Monoclinic Y2ScBiS6 from first principles

This crystal was modelled from YLuS3 (Cmcm; itself a constructed crystal) by replacing 50% of the Lu by Sc in an ordered pattern, then replacing Lu by Bi.

How was it computed?
Structure relaxed by PBEsol in the program VASP. Also run on that structure: the hybrid HSE06 (VASP). Relaxed separately: the machine-learned potential SevenNet-0.

Computing times, on virtual CPUs of a shared Intel Xeon server
Method | k-points | One run
PBEsol (VASP) | 7×7×3 | 64 s on 8 CPUs
r2SCAN (VASP) | 7×7×3 | 7 min on 2 CPUs
B3LYP (VASP) | 4×4×2 | 11 min on 16 CPUs
HSE06 (VASP) | 4×4×2 | 15 min on 16 CPUs
SevenNet-0 | n/a | under 1 s on 1 CPU
One run is the wall time to compute the 10-atom cell from scratch, at fixed geometry with those k-points, plus any analysis of its bands, orbitals and charges, which differs between methods.

Spin-orbit coupling is left out of the properties listed below, though the crystal holds Bi. The formation energy's elemental references include the S8 molecule.

Where are the atoms?
Monoclinic, C2/m (No. 12), with a = 12.234 Å, b = 3.720 Å, c = 9.540 Å, β = 93.4°
S 4i (0.0922, 0, 0.242), 4i (0.3434, 0, 0.411), 4i (0.3606, 0, 0.053)
Y 4i (0.7511, 0, 0.223)
Sc 2a (0, 0, 0)
Bi 2c (0, 0, 1/2)

What does the calculation predict?
Band gap (eV): PBEsol gives 0.55, HSE06 gives 1.33
Formation energy (eV/atom): PBEsol gives −1.640, SevenNet-0 gives −1.582
Volume per atom (Å³): PBEsol gives 21.67, SevenNet-0 gives 22.79
Bulk modulus (GPa): SevenNet-0 gives 63
Harmonic-mean electron mass (m_e): PBEsol gives 0.344

In PBEsol the gap is indirect; the valence edge is mainly S p; the conduction edge is mainly Sc d and Y d. AK13 in the program VASP disagrees on the harmonic-mean electron mass, giving 0.554 m_e. The hybrid B3LYP in the program VASP disagrees on the band gap, giving 1.79 eV.

What is known of its stability?
At 0 K, SevenNet-0 finds no imaginary vibration in a supercell of 40 atoms.